Relaxed point defects in AlI3Cl6 (C2/c)

Each is one defect in a periodic cell, named by the atoms that it adds and removes. Nearby atoms may have rearranged, and its site needn't be the most stable one. Unless it was free, the lattice is the bulk crystal's, which may come from another functional.

One interstitial I atom (Al8Cl48I25, charge +1), loosely relaxed in r2SCAN+rVV10:
81
Lattice="13.642 3.5532 0.0495 0 14.2127 0 -4.8433 7.1064 13.1703" pbc="T T T"
Cl 8.867 12.943 0.037
Cl 4.582 4.661 0.105
Cl 9.098 5.94 0.059
Al 9.961 3.975 0.534
Al 9.568 10.957 0.612
Cl 8.398 16.782 0.682
Cl 7.964 9.605 0.757
I 0.329 12.659 1.319
Cl 2.592 14.488 1.25
Cl 12.12 14.758 1.336
Cl 2.55 7.282 1.407
I 0.209 5.499 1.465
Cl 11.98 7.647 1.533
Cl 10.878 11.198 2.237
I 7.211 5.984 2.257
I 7.077 13.047 2.321
Cl 11.141 18.472 2.258
Cl 5.7 9.532 2.849
Cl 5.782 16.645 2.823
I 2.11 3.82 2.94
I 2.137 10.992 2.903
I 9.096 7.492 3.832
I 9.111 14.492 3.764
Cl 5.482 5.987 3.859
Cl 5.464 13.065 4.025
Cl 0.187 7.814 4.402
Cl 0.285 14.793 4.364
I 4.021 9.509 4.499
I 4.088 16.61 4.454
Cl -0.774 11.253 5.128
Cl -0.817 4.233 5.207
I 10.969 16.194 5.227
Cl 8.681 17.951 5.235
I 10.922 9.175 5.393
Cl 8.667 10.938 5.485
Cl 2.909 6.088 5.999
Al 1.333 7.484 6.142
Cl 2.997 13.125 6.06
Al 1.428 14.526 6.112
Cl 6.688 15.382 6.604
Cl 2.211 16.509 6.63
Cl 6.723 8.296 6.743
Cl 2.173 9.438 6.7
Al 7.507 17.388 6.981
Al 7.472 10.315 7.199
Cl 5.903 18.745 7.177
Cl 5.821 11.621 7.344
I -2.065 15.685 7.604
Cl 9.677 20.653 7.685
Cl 0.05 6.901 7.807
I -2.118 8.786 7.782
Cl 0.13 13.936 7.777
Cl 9.678 13.792 7.946
Cl 8.754 17.163 8.675
I 4.786 8.208 8.846
I 4.825 15.314 8.777
Cl 8.662 10.144 8.929
I -0.313 17.416 9.256
Cl 3.251 18.853 9.306
I -0.284 10.34 9.445
Cl 3.4 11.729 9.462
I 6.546 20.771 10.315
Cl 3.049 8.182 10.438
I 6.771 13.91 10.373
Cl 3.115 15.306 10.408
Cl -2.004 7.009 10.882
I 1.53 18.92 10.91
I 1.679 11.717 11.053
Cl -3.733 18.558 11.121
Cl -2.313 13.579 11.169
I -3.065 16.337 11.252
I 8.099 18.734 11.889
Cl -3.228 10.232 11.957
Cl 6.374 10.482 12.014
I 8.571 12.312 12.041
Cl 5.802 17.293 12.027
Cl 0.433 15.188 12.558
Al -0.98 21.116 12.718
Cl 0.734 22.344 12.732
Al -1.047 13.743 12.938
Cl -0.388 19.011 13.022

One interstitial I atom (Al8Cl48I25, charge +3), relaxed in r2SCAN+rVV10:
81
Lattice="13.642 3.5532 0.0495 0 14.2127 0 -4.8433 7.1064 13.1703" pbc="T T T"
Cl 4.63 11.891 0.016
Cl 9.1 13.066 0.066
Al 10.188 3.875 0.163
Al 10.038 11.144 0.532
Cl 8.518 16.734 0.537
Cl 8.437 9.733 0.651
Cl 2.528 7.39 1.212
Cl 2.538 14.456 1.199
I 0.297 5.606 1.25
I 0.31 12.67 1.267
Cl 12.044 7.737 1.351
Cl 12.029 14.86 1.405
I 8.573 6.804 1.908
Cl 11.187 4.278 1.97
I 7.044 4.229 2.262
Cl 11.164 11.389 2.288
I 7.208 13.02 2.277
Cl 5.616 9.506 2.647
Cl 5.247 16.209 2.642
I 1.931 3.963 2.882
I 2.075 11.018 2.859
Cl 5.615 5.406 3.696
I 9.117 14.568 3.793
Cl 5.565 12.97 3.959
I 8.316 7.558 4.444
Cl 0.236 7.693 4.39
I 4.016 9.528 4.385
Cl 0.113 14.877 4.36
I 3.76 16.535 4.543
Cl -0.85 11.111 5.179
Cl -0.983 4.349 5.421
I 10.979 16.156 5.382
I 10.903 9.451 5.541
Cl 8.551 11.05 5.482
Cl 8.847 18.074 5.538
Cl 3.037 6.113 5.983
Cl 2.836 13.215 6.034
Al 1.424 7.467 6.116
Al 1.227 14.567 6.119
Cl 2.203 9.476 6.571
Cl 6.739 15.492 6.621
Cl 2.067 16.591 6.614
Cl 6.518 8.477 6.804
Al 7.373 10.479 7.237
Al 7.515 17.468 7.176
Cl 5.924 18.857 7.227
Cl 5.756 11.81 7.399
I -2.103 8.535 7.847
Cl -0.051 14.049 7.799
I -2.201 15.942 7.842
Cl 0.202 6.904 7.855
Cl 9.653 13.507 7.92
Cl 9.644 21.011 8.035
I 4.849 15.37 8.769
I 4.614 8.251 8.917
Cl 8.631 10.119 8.886
Cl 8.64 17.241 8.939
I -0.363 10.401 9.245
Cl 3.231 11.734 9.339
Cl 3.372 18.846 9.381
I -0.29 17.466 9.46
I 6.903 13.98 10.293
Cl 3.16 15.308 10.416
I 6.644 21.024 10.362
Cl 2.91 8.172 10.522
Cl -2.16 6.523 10.937
I 1.485 11.809 10.911
Cl -2.208 13.922 10.902
I 1.682 18.861 11.021
Cl -3.26 17.48 11.72
Cl 6.601 10.26 11.765
I 8.747 12.352 11.814
Cl -3.049 10.224 11.905
I 8.593 19.524 11.922
Cl 6.431 17.632 12.021
Cl 4.374 12.767 12.541
Cl 0.542 8.188 12.565
Al -1.074 13.917 12.676
Cl 0.697 15.073 12.666
Al -1.023 20.974 12.699
Cl -0.505 11.82 12.995

One interstitial I atom (Al8Cl48I25, charge -1), loosely relaxed in r2SCAN+rVV10:
81
Lattice="13.642 3.5532 0.0495 0 14.2127 0 -4.8433 7.1064 13.1703" pbc="T T T"
Cl 8.981 13.088 0.052
Al 9.829 10.933 0.449
Cl 7.9 9.992 0.519
Al 9.854 3.932 0.574
Cl 10.618 8.616 0.574
Cl 8.327 16.704 0.713
Cl 2.667 14.288 1.091
Cl 2.94 7.505 1.199
I 13.041 8.747 1.16
I 0.302 12.667 1.177
Cl 11.98 14.94 1.474
I 7.194 13.15 2.143
I 2.056 4.719 2.217
Cl 10.874 11.502 2.213
I 7.121 6.017 2.274
Cl 11 18.505 2.312
Cl 5.728 9.621 2.762
I 2.097 10.998 2.805
I 0.952 2.444 3.138
Cl 6.126 16.78 3.349
I 9.013 7.567 3.79
I 9.114 14.534 3.763
Cl 5.43 6.054 3.912
Cl 5.536 13.134 3.865
Cl 0.183 7.644 4.241
I 4.007 9.542 4.366
Cl 0.049 14.308 4.617
I 4.292 16.598 4.823
Cl -0.992 4.186 5.184
Cl -0.876 10.962 5.267
I 10.843 9.257 5.351
Cl 8.659 11.085 5.382
I 10.97 16.053 5.442
Cl 8.98 18.069 5.507
Cl 2.904 5.987 5.862
Al 1.319 7.375 5.993
Cl 2.895 12.964 6.129
Al 1.332 14.34 6.346
Cl 2.11 9.35 6.531
Cl 6.694 8.452 6.568
Cl 2.029 16.348 6.705
Cl 7.095 15.43 6.758
Al 7.465 10.448 7.081
Cl 5.865 11.804 7.238
Al 7.719 17.486 7.192
Cl 6.148 18.888 7.27
Cl 0.094 6.768 7.698
I -2.095 8.606 7.854
I -2.081 15.773 7.913
Cl 9.747 20.834 7.941
Cl 0.051 13.831 8.03
Cl 9.707 13.621 8.079
I 4.986 15.383 8.643
I 4.836 8.317 8.726
Cl 8.617 10.168 8.824
Cl 8.812 17.287 8.983
Cl 3.375 18.965 9.124
Cl 3.454 11.698 9.332
I -0.193 10.242 9.416
I -0.22 17.471 9.379
Cl 3.192 15.327 10.187
I 6.802 13.949 10.346
I 6.838 21.224 10.344
Cl 3.146 8.216 10.37
Cl -2.139 6.439 10.839
I 1.763 18.946 10.84
I 1.743 11.705 10.959
Cl -2.172 13.557 11.004
Cl 6.079 18.058 11.681
Cl -3.141 10.085 11.837
Cl -3.122 17.158 11.863
I 8.569 12.306 12.045
I 8.503 19.477 11.97
Cl 6.305 10.519 12.065
Cl 0.782 15.135 12.259
Cl 0.609 8.086 12.495
Al -0.874 13.881 12.635
Al -0.943 20.869 12.558
Cl -0.094 18.905 13.02
Cl -0.065 11.865 13.115
Cl 4.065 12.934 13.184

One interstitial I atom (Al8Cl48I25, charge -3, atomic moments summing to 1.4 μB), relaxed in r2SCAN+rVV10:
81
Lattice="13.642 3.5532 0.0495 0 14.2127 0 -4.8433 7.1064 13.1703" pbc="T T T"
Cl 8.144 9.552 0.384
Al 9.712 10.962 0.449
Cl 8.279 2.569 0.623
Al 9.839 3.98 0.574
I 0.115 5.859 0.975
Cl 2.466 7.518 1.107
Cl 11.892 7.952 1.083
Cl 11.934 14.092 1.411
I -0.223 12.657 1.492
I 0.879 15.306 1.631
Cl 3.969 13.976 1.896
I 7.119 6.051 1.962
Cl 10.694 11.066 2.302
I 7.258 12.928 2.387
Cl 10.792 18.424 2.438
Cl 5.571 9.574 2.569
I 1.847 11.154 2.731
I 2.05 4.135 2.889
Cl 5.94 16.675 3.167
Cl 5.344 6.078 3.515
I 9.143 7.525 3.756
I 9.214 14.457 3.85
Cl 0.134 7.721 4.299
I 3.938 9.568 4.278
Cl 5.929 12.786 4.327
I 4.099 16.542 4.645
Cl -0.278 14.784 4.826
Cl -0.797 4.23 5.446
Cl -0.806 11.12 5.429
Cl 8.903 18.06 5.39
Cl 8.682 10.936 5.512
I 10.952 16.092 5.479
I 10.945 9.191 5.581
Cl 2.992 6.207 5.837
Al 1.35 7.517 6.005
Cl 2.655 13.138 6.105
Al 1.133 14.566 6.376
Cl 2.085 9.524 6.485
Cl 6.706 8.315 6.565
Cl 6.907 15.465 6.563
Cl 1.947 16.568 6.612
Al 7.565 17.499 7.009
Cl 6.013 18.919 6.992
Al 7.413 10.295 7.153
Cl 5.758 11.602 7.31
Cl 0.221 6.879 7.762
I -2.145 8.468 7.775
Cl 9.573 13.408 7.93
I -2.221 15.83 7.991
Cl 9.534 20.804 7.99
Cl 0.005 14.04 8.171
I 4.766 15.464 8.423
I 4.751 8.259 8.646
Cl 8.592 17.291 8.841
Cl 8.498 10.042 8.949
Cl 3.365 18.943 8.954
I -0.359 10.315 9.444
I -0.303 17.569 9.37
Cl 3.427 11.766 9.634
Cl 3.026 15.376 10.032
I 6.708 13.918 10.143
Cl 3.042 8.201 10.266
I 6.679 20.99 10.335
I 1.821 18.908 10.753
Cl -2.371 13.591 10.911
I 1.646 11.843 11.197
Cl -3.412 10.369 11.627
Cl -2.306 20.754 11.683
Cl -3.308 17.235 11.822
I 8.391 12.47 11.876
Cl 6.147 17.634 11.898
I 8.461 19.339 11.914
Cl 6.348 10.432 12.155
Cl 0.833 22.205 12.349
Cl 0.425 15.214 12.355
Al -1.176 13.868 12.629
Cl 0.183 18.755 12.936
Al -0.633 20.821 12.988
Cl 4.383 13.089 13.145
Cl -0.448 11.88 13.153
Cl 4.04 20.062 13.196

One interstitial I atom (Al8Cl48I25, charge +2, atomic moments summing to 0.7 μB), loosely relaxed in r2SCAN+rVV10:
81
Lattice="13.642 3.5532 0.0495 0 14.2127 0 -4.8433 7.1064 13.1703" pbc="T T T"
Cl 4.625 11.888 0.028
Cl 9.091 13.067 0.066
Al 10.202 3.88 0.154
Al 10.032 11.147 0.527
Cl 8.536 16.733 0.522
Cl 8.432 9.737 0.662
Cl 2.519 7.389 1.215
Cl 2.537 14.462 1.193
I 0.294 5.613 1.257
I 0.296 12.675 1.265
Cl 12.035 7.747 1.357
Cl 11.998 14.885 1.405
I 8.587 6.794 1.929
Cl 11.197 4.277 1.963
I 7.049 4.204 2.242
Cl 11.158 11.396 2.283
I 7.212 13.018 2.279
Cl 5.227 16.171 2.635
Cl 5.622 9.494 2.652
I 2.067 11.007 2.833
I 1.926 3.95 2.871
Cl 5.616 5.378 3.679
I 9.114 14.57 3.809
Cl 5.567 12.953 3.963
Cl 0.242 7.703 4.381
I 4.011 9.524 4.385
Cl 0.112 14.889 4.378
I 8.278 7.523 4.461
I 3.751 16.519 4.533
Cl -0.835 11.153 5.182
Cl -0.964 4.346 5.379
I 10.979 16.181 5.378
I 10.908 9.432 5.514
Cl 8.547 11.041 5.469
Cl 8.831 18.082 5.524
Cl 3.026 6.106 5.97
Cl 2.836 13.219 6.039
Al 1.421 7.47 6.115
Al 1.226 14.57 6.135
Cl 2.198 9.476 6.575
Cl 6.728 15.498 6.606
Cl 2.068 16.593 6.623
Cl 6.526 8.482 6.811
Al 7.377 10.486 7.233
Al 7.506 17.471 7.163
Cl 5.916 18.861 7.209
Cl 5.757 11.814 7.389
Cl 0.198 6.899 7.841
I -2.103 8.564 7.824
Cl -0.043 14.032 7.811
I -2.2 15.926 7.835
Cl 9.658 13.545 7.923
Cl 9.636 20.99 8.018
I 4.857 15.382 8.781
I 4.621 8.254 8.927
Cl 8.638 10.135 8.879
Cl 8.631 17.235 8.924
I -0.348 10.369 9.28
Cl 3.238 11.764 9.351
Cl 3.361 18.863 9.383
I -0.29 17.46 9.453
I 6.903 13.991 10.303
Cl 3.165 15.326 10.429
I 6.651 21.031 10.387
Cl 2.906 8.183 10.525
Cl -2.134 6.527 10.927
I 1.491 11.822 10.925
Cl -2.19 13.898 10.904
I 1.667 18.863 11.023
Cl 6.601 10.272 11.746
Cl -3.234 17.448 11.715
I 8.746 12.349 11.818
Cl -3.046 10.219 11.93
I 8.604 19.508 11.92
Cl 6.417 17.617 12.023
Cl 0.555 8.177 12.586
Cl 4.388 12.778 12.553
Al -1.072 13.915 12.685
Cl 0.688 15.085 12.686
Al -1.021 20.971 12.702
Cl -0.502 11.825 13.026

One interstitial I atom (Al8Cl48I25, charge -2, atomic moments summing to 0.7 μB), relaxed in r2SCAN+rVV10:
81
Lattice="13.642 3.5532 0.0495 0 14.2127 0 -4.8433 7.1064 13.1703" pbc="T T T"
Cl 4.569 4.761 0.016
Cl 8.146 9.545 0.417
Al 9.727 10.946 0.456
Al 9.755 4.031 0.558
Cl 8.174 2.646 0.665
I 0.171 5.863 1.023
Cl 2.555 7.481 1.105
Cl 11.968 7.934 1.207
I -0.294 12.572 1.455
Cl 11.981 13.975 1.501
I 0.844 15.223 1.541
Cl 3.956 13.962 1.899
I 7.138 6.148 2.154
Cl 10.695 11.037 2.323
Cl 10.757 4.323 2.387
I 7.271 12.933 2.379
Cl 5.544 9.597 2.597
I 1.808 11.137 2.741
I 2.097 4.12 2.851
Cl 5.902 16.736 3.12
Cl 5.41 6.151 3.744
I 9.081 7.564 3.757
I 9.215 14.478 3.832
Cl 0.077 7.712 4.34
I 3.902 9.611 4.297
Cl 5.945 12.782 4.317
I 4.093 16.585 4.634
Cl -0.272 14.804 4.76
Cl -0.861 4.115 5.285
I 10.921 9.108 5.449
Cl 8.866 18.087 5.351
Cl 8.741 10.97 5.549
Cl -0.831 11.165 5.487
I 10.928 16.145 5.471
Cl 2.961 6.212 5.857
Al 1.319 7.52 6.028
Cl 2.678 13.181 6.008
Al 1.141 14.587 6.307
Cl 2.036 9.533 6.505
Cl 6.878 15.489 6.52
Cl 6.736 8.343 6.574
Cl 1.927 16.599 6.571
Al 7.563 17.505 7
Cl 6.021 18.936 7.033
Al 7.439 10.317 7.175
Cl 5.786 11.629 7.3
Cl 0.167 6.861 7.773
I -2.134 8.559 7.921
I -2.213 15.813 7.986
Cl 9.536 20.779 7.982
Cl 9.621 13.533 8.056
Cl 0.034 14.024 8.108
I 4.745 15.487 8.387
I 4.77 8.258 8.662
Cl 8.637 17.249 8.798
Cl 8.544 10.074 8.959
Cl 3.36 18.957 8.957
Cl 3.322 11.744 9.385
I -0.292 17.553 9.372
I -0.309 10.268 9.475
Cl 3.016 15.382 10.009
I 6.684 13.938 10.136
Cl 3.061 8.205 10.283
I 6.718 20.963 10.38
I 1.821 18.902 10.754
Cl -2.275 13.491 10.919
I 1.607 11.767 11.006
Cl -3.479 10.385 11.679
Cl -2.277 20.741 11.651
Cl -3.228 17.125 11.811
I 8.321 12.48 11.902
Cl 6.184 17.575 11.941
I 8.506 19.279 11.933
Cl 6.233 10.478 12.126
Cl 0.53 15.152 12.342
Cl 0.834 22.199 12.362
Al -1.087 13.83 12.631
Cl 0.194 18.742 12.95
Al -0.633 20.804 12.993
Cl 4.184 13.112 13.116
Cl 4.069 20.045 13.193

One interstitial Cl atom (Al8Cl49I24, charge +1), loosely relaxed in r2SCAN+rVV10:
81
Lattice="13.642 3.5532 0.0495 0 14.2127 0 -4.8433 7.1064 13.1703" pbc="T T T"
Cl 9.075 5.932 0.046
Cl 4.688 4.776 0.08
Cl 9.051 13.003 0.056
Al 9.821 3.92 0.558
Cl 8.258 9.64 0.618
Al 9.852 11.024 0.563
Cl 8.175 2.604 0.702
Cl 2.414 14.028 0.996
I 0.108 12.368 1.211
I 0.41 5.788 1.338
Cl 2.707 7.407 1.278
Cl 11.832 14.6 1.539
Cl 12.277 7.811 1.609
Cl 2.186 2.682 1.678
I 7.278 6.062 2.22
I 7.155 13.159 2.211
Cl 11.011 18.383 2.279
Cl 10.935 11.238 2.36
Cl 5.78 9.601 2.731
I 2.053 10.869 2.824
Cl 5.722 16.803 2.94
I 2.263 4.351 3.314
I 9.198 7.486 3.798
Cl 5.39 13.185 3.782
I 9.06 14.576 3.816
Cl 5.631 6.076 3.929
Cl 0.269 14.958 4.3
Cl 0.076 7.803 4.43
I 4.096 9.524 4.366
I 4.149 16.715 4.686
Cl -0.822 11.256 5.188
Cl -0.808 4.161 5.376
Cl 8.723 10.892 5.432
I 10.934 16.225 5.354
Cl 8.718 18.045 5.427
I 10.923 9.124 5.483
Cl 2.785 5.961 5.757
Cl 2.962 13.226 5.907
Al 1.263 7.471 6.129
Al 1.352 14.579 6.068
Cl 2.269 9.325 6.642
Cl 6.652 15.472 6.593
Cl 6.666 8.309 6.654
Cl 2.186 16.551 6.674
Al 7.446 10.311 7.11
Al 7.49 17.444 7.124
Cl 5.844 11.684 7.169
Cl 5.922 18.852 7.282
Cl 0.096 13.94 7.721
Cl 0.131 6.835 7.847
I -2.157 8.694 7.851
Cl 9.605 13.651 7.931
I -2.157 15.745 7.855
Cl 9.601 20.708 8.046
I 4.795 15.337 8.829
I 4.834 8.234 8.882
Cl 8.585 10.082 8.865
Cl 8.633 17.1 8.858
Cl 3.301 11.768 9.274
Cl 3.363 18.901 9.251
I -0.3 10.325 9.418
I -0.284 17.382 9.374
I 6.694 13.81 10.362
Cl 3.074 15.298 10.43
I 6.754 20.995 10.446
Cl 3.135 8.229 10.519
Cl -2.143 6.3 10.732
I 1.675 18.843 10.902
I 1.654 11.77 10.953
Cl -2.237 13.51 11.048
Cl -3.234 9.927 11.575
Cl -3.088 17.072 11.766
Cl 6.207 10.383 12.046
I 8.498 12.124 11.953
I 8.605 19.306 12
Cl 6.327 17.538 12.093
Cl 0.594 15.225 12.489
Al -1.057 20.735 12.519
Cl 0.421 22.244 12.568
Al -0.976 13.838 12.7
Cl -0.177 18.803 13.061

One interstitial Cl atom (Al8Cl49I24, charge -1), loosely relaxed in r2SCAN+rVV10:
81
Lattice="13.642 3.5532 0.0495 0 14.2127 0 -4.8433 7.1064 13.1703" pbc="T T T"
Cl 4.424 4.778 0.072
Cl 4.678 11.961 0.051
Cl 10.909 8.378 0.426
Al 10.011 10.329 0.445
Al 9.735 3.801 0.512
Cl 8.091 2.499 0.557
Cl 7.924 9.93 0.586
Cl 2.026 7.137 1.211
Cl 2.486 14.477 1.217
I 0.259 12.672 1.268
Cl 12.064 14.754 1.424
I 0.205 4.836 1.592
Cl 10.941 11.439 2
Cl 12.726 6.372 2.108
I 7.278 13.231 2.086
I 7.154 5.982 2.206
Cl 10.786 18.145 2.338
I 2.146 11.044 2.844
Cl 5.819 9.637 2.902
Cl 5.969 16.66 2.965
I 2.356 3.749 3.112
I 9.139 7.43 3.728
I 9.149 14.584 3.713
Cl 5.465 6.063 3.852
Cl 5.661 13.101 3.966
Cl 0.152 7.714 4.352
I 4.052 9.634 4.446
Cl 0.25 14.792 4.499
I 4.324 16.53 4.637
Cl -0.77 4.195 5.332
I 10.962 9.138 5.277
Cl 8.733 10.931 5.254
Cl -0.735 11.281 5.351
I 10.995 16.219 5.486
Cl 8.746 18.015 5.452
Cl 2.958 6.199 5.975
Al 1.324 7.528 6.095
Cl 2.977 13.147 6.11
Al 1.418 14.554 6.236
Cl 6.647 8.403 6.532
Cl 2.057 9.536 6.57
Cl 2.259 16.525 6.707
Cl 6.801 15.41 6.767
Al 7.537 10.358 6.986
Al 7.536 17.446 7.167
Cl 5.984 11.751 7.258
Cl 5.93 18.814 7.285
Cl 0.12 6.916 7.814
I -2.125 8.683 7.855
I -2.059 15.789 7.878
Cl 9.594 13.602 7.959
Cl 0.17 14.02 7.951
Cl 9.713 20.787 7.954
I 4.74 8.446 8.705
Cl 8.765 10.014 8.672
I 4.842 15.428 8.866
Cl 8.692 17.237 8.909
Cl 3.224 19.106 9.235
I -0.373 10.416 9.427
Cl 3.191 11.983 9.46
I -0.259 17.507 9.493
Cl 3.05 8.433 10.342
I 6.674 21.225 10.287
I 6.712 13.851 10.351
Cl 3.179 15.5 10.543
Cl -2.261 6.396 10.984
Cl -2.373 13.53 10.964
I 1.647 19.062 10.983
I 1.463 11.925 11.069
Cl 5.802 18.081 11.602
Cl -3.215 9.926 11.658
I 8.512 12.119 11.86
Cl -3.322 17.064 11.896
I 8.285 19.406 11.887
Cl 6.21 10.367 12.033
Cl 0.405 8.236 12.509
Al -1.099 20.988 12.708
Al -1.383 13.819 12.798
Cl 0.124 15.295 12.812
Cl 4.121 12.888 13.178
Cl 3.916 20.446 13.192

One interstitial Cl atom (Al8Cl49I24, charge -3), loosely relaxed in r2SCAN+rVV10:
81
Lattice="13.642 3.5532 0.0495 0 14.2127 0 -4.8433 7.1064 13.1703" pbc="T T T"
Cl 4.55 11.98 0.109
Cl 9.384 13.013 0.126
Al 9.965 3.826 0.518
Cl 8.429 9.636 0.531
Al 10.063 10.953 0.477
Cl 8.454 16.574 0.672
Cl 12.28 7.589 1.048
I 0.419 5.57 1.141
Cl 2.467 7.531 1.153
Cl 2.475 14.546 1.183
I 0.314 12.711 1.286
Cl 12.149 14.741 1.438
I 7.048 5.829 1.802
I 7.359 12.973 2.109
Cl 11.208 11.112 2.235
Cl 11.11 18.326 2.265
Cl 5.694 16.53 2.635
Cl 5.845 9.487 2.674
I 2.176 3.862 2.803
I 2.225 11.08 2.812
Cl 9.771 7.762 2.969
Cl 5.27 5.928 3.375
Cl 5.625 13.041 3.719
I 9.267 14.322 3.796
Cl 0.331 8.026 4.305
I 4.174 9.62 4.333
I 4.049 16.541 4.337
Cl 0.233 14.756 4.454
I 8.973 6.648 4.904
Cl 8.374 17.371 5.163
Cl -0.744 11.366 5.318
Cl 8.618 10.726 5.389
Cl -0.307 4.729 5.487
I 10.857 16.13 5.466
I 11.289 9.429 5.743
Cl 3.121 13.234 5.844
Cl 3.03 6.31 5.915
Al 1.45 7.696 6.059
Al 1.44 14.499 6.18
Cl 2.317 9.688 6.505
Cl 2.275 16.526 6.532
Cl 6.348 8.362 6.668
Cl 6.484 15.322 6.734
Al 7.387 10.258 7.095
Al 7.37 17.624 7.135
Cl 5.349 18.359 7.147
Cl 5.853 11.698 7.277
Cl 8.179 19.748 7.334
I -2.11 8.759 7.794
I -2.357 16.469 7.81
Cl 0.315 7.241 7.859
Cl 0.428 13.876 7.925
Cl 9.503 13.523 7.987
Cl 8.572 9.923 8.808
I 4.748 15.265 8.779
I 4.578 8.315 8.858
Cl 8.403 16.897 8.862
I -0.302 17.499 9.283
I -0.414 10.476 9.443
Cl 3.284 11.757 9.582
Cl 3.51 18.895 9.634
I 6.618 13.787 10.319
I 6.571 21.061 10.34
Cl 3.086 15.289 10.518
Cl 2.946 8.275 10.572
Cl -2.337 13.895 10.816
Cl -2.18 6.555 10.924
I 1.516 11.914 11.149
I 1.766 18.973 11.225
Cl -3.314 17.437 11.625
Cl -3.298 10.078 11.772
I 8.544 19.45 11.777
I 8.524 12.119 11.906
Cl 6.433 17.513 11.918
Cl 6.383 10.269 12.009
Cl 0.417 15.375 12.501
Cl 0.463 8.257 12.591
Al -1.195 14.032 12.577
Al -1.071 21.029 12.695
Cl -0.637 11.957 12.998
Cl 4.376 12.865 13.064

One interstitial Cl atom (Al8Cl49I24, charge -2, atomic moments summing to 0.7 μB), loosely relaxed in r2SCAN+rVV10:
81
Lattice="13.642 3.5532 0.0495 0 14.2127 0 -4.8433 7.1064 13.1703" pbc="T T T"
Cl 9.183 5.789 0.075
Cl 4.495 11.93 0.075
Cl 9.316 12.923 0.064
Al 9.848 3.757 0.487
Al 10.095 10.904 0.453
Cl 8.236 16.613 0.564
Cl 12.426 7.814 0.656
Cl 8.551 9.503 0.729
I 0.594 5.715 1.015
Cl 2.674 7.575 1.242
Cl 2.482 14.531 1.217
I 0.323 12.68 1.263
Cl 12.199 14.664 1.341
Cl 11.36 11.143 2.119
I 7.317 12.94 2.076
I 7.241 5.907 2.235
Cl 11.022 18.01 2.234
Cl 5.603 16.528 2.629
Cl 5.759 9.466 2.723
I 2.171 3.955 2.798
I 2.182 11.062 2.835
Cl 10.835 7.167 3.104
Cl 5.61 13.023 3.713
I 9.271 14.285 3.705
Cl 5.583 5.919 3.926
Cl 0.34 7.954 4.319
Cl 0.16 14.845 4.347
I 3.959 16.555 4.332
I 4.085 9.58 4.383
I 9.533 6.366 4.908
Cl 8.337 17.298 5.082
Cl -0.699 11.329 5.282
Cl 8.586 10.963 5.398
I 10.887 16.054 5.393
Cl -0.531 4.742 5.598
I 11.129 9.592 5.694
Cl 2.956 13.273 5.885
Cl 2.922 6.21 6.039
Al 1.383 7.646 6.122
Al 1.291 14.579 6.125
Cl 6.483 8.435 6.54
Cl 2.167 16.585 6.516
Cl 2.264 9.627 6.574
Cl 6.514 15.299 6.748
Al 7.336 17.521 7.049
Al 7.351 10.378 7.071
Cl 8.069 19.78 7.071
Cl 5.747 11.739 7.237
Cl 5.342 18.32 7.171
Cl 0.121 14.048 7.805
Cl 0.202 7.247 7.909
I -2.177 8.839 7.898
I -2.736 16.763 8.05
Cl 9.461 13.638 8.055
I 4.68 8.281 8.778
Cl 8.506 10.05 8.806
I 4.751 15.286 8.796
Cl 8.475 17.013 8.786
I -0.488 17.668 9.293
Cl 3.274 11.816 9.401
I -0.435 10.546 9.456
Cl 3.42 18.844 9.557
I 6.6 13.777 10.318
I 6.634 21.012 10.27
Cl 3.006 8.252 10.434
Cl 3.097 15.32 10.526
Cl -2.179 13.986 10.896
Cl -2.309 6.501 10.966
I 1.589 11.947 11.049
I 1.743 18.921 11.214
Cl -3.317 9.978 11.782
Cl -3.36 17.361 11.825
Cl 6.34 17.513 11.793
I 8.5 19.364 11.805
Cl 6.241 10.285 11.939
I 8.464 12.066 11.902
Cl 0.425 8.194 12.496
Al -1.01 14.087 12.647
Cl 0.626 15.4 12.567
Al -1.127 20.995 12.691
Cl -0.402 12.031 13.078

Al in place of one I atom (Al9Cl48I23, charge +2), loosely relaxed in r2SCAN+rVV10:
80
Lattice="13.642 3.5532 0.0495 0 14.2127 0 -4.8433 7.1064 13.1703" pbc="T T T"
Cl 4.586 11.905 0.067
Cl 9.322 12.838 0.052
Cl 8.808 5.772 0.279
Al 10.068 10.819 0.444
Al 9.802 3.74 0.653
Cl 8.445 9.493 0.685
Cl 8.203 16.623 0.87
Cl 2.496 7.29 1.135
I 0.284 12.64 1.293
Cl 2.484 14.441 1.28
I 0.4 5.367 1.411
Cl 12.05 14.759 1.371
Cl 12.304 7.345 1.655
Cl 11.363 10.982 2.117
I 7.362 12.977 2.143
I 7.133 5.765 2.225
Cl 11.034 18.371 2.304
I 2.396 3.831 2.558
Cl 5.798 9.471 2.806
I 2.123 10.973 2.819
Cl 5.548 13.142 3.624
I 9.25 14.343 3.766
Cl 4.672 16.832 3.841
I 9.079 7.299 3.881
Cl 5.216 5.941 4.004
Cl 0.363 15.258 4.131
Cl 0.342 7.566 4.246
I 4.067 9.536 4.387
Cl -0.811 4.123 5.125
Cl 8.524 17.791 5.222
Al 4.092 18.43 5.182
I 10.881 9.011 5.327
Cl -0.603 11.365 5.321
Cl 8.668 10.768 5.402
I 11.037 16.13 5.375
Cl 3.251 13.722 5.643
Al 1.634 15.045 5.784
Cl 3.032 6.092 6.142
Al 1.246 7.482 6.115
Cl 2.451 17.146 6.306
Cl 6.515 15.145 6.545
Cl 2.124 9.38 6.616
Cl 6.562 8.254 6.657
Al 7.357 17.078 6.865
Cl 5.558 18.478 6.923
Al 7.393 10.24 7.107
Cl 5.823 11.649 7.142
Cl 0.504 14.486 7.547
Cl 0.03 6.773 7.721
I -2.294 8.666 7.82
I -2.046 15.925 7.775
Cl 9.442 13.572 7.989
Cl 9.593 20.68 8.105
Cl 8.286 17.257 8.719
I 4.753 8.272 8.927
Cl 8.538 10.008 8.858
I 4.643 15.219 8.86
Cl 3.206 11.76 9.121
I -0.41 10.314 9.341
I -0.288 17.515 9.503
Cl 3.357 18.88 9.531
I 6.605 13.769 10.411
I 6.714 20.938 10.367
Cl 3.006 15.31 10.531
Cl 3.115 8.278 10.617
I 1.562 11.804 10.812
Cl -2.2 13.663 10.835
Cl -2.231 6.517 11.003
I 1.611 18.922 11.138
Cl -3.319 10.006 11.814
Cl -3.25 17.204 11.839
Cl 6.404 17.348 11.88
I 8.559 19.281 11.886
Cl 6.092 10.416 12.032
I 8.445 12.143 11.955
Al -1.062 13.87 12.592
Cl 0.529 15.251 12.615
Cl 0.468 8.201 12.694
Al -1.093 20.999 12.756
Cl -0.254 11.869 13.013
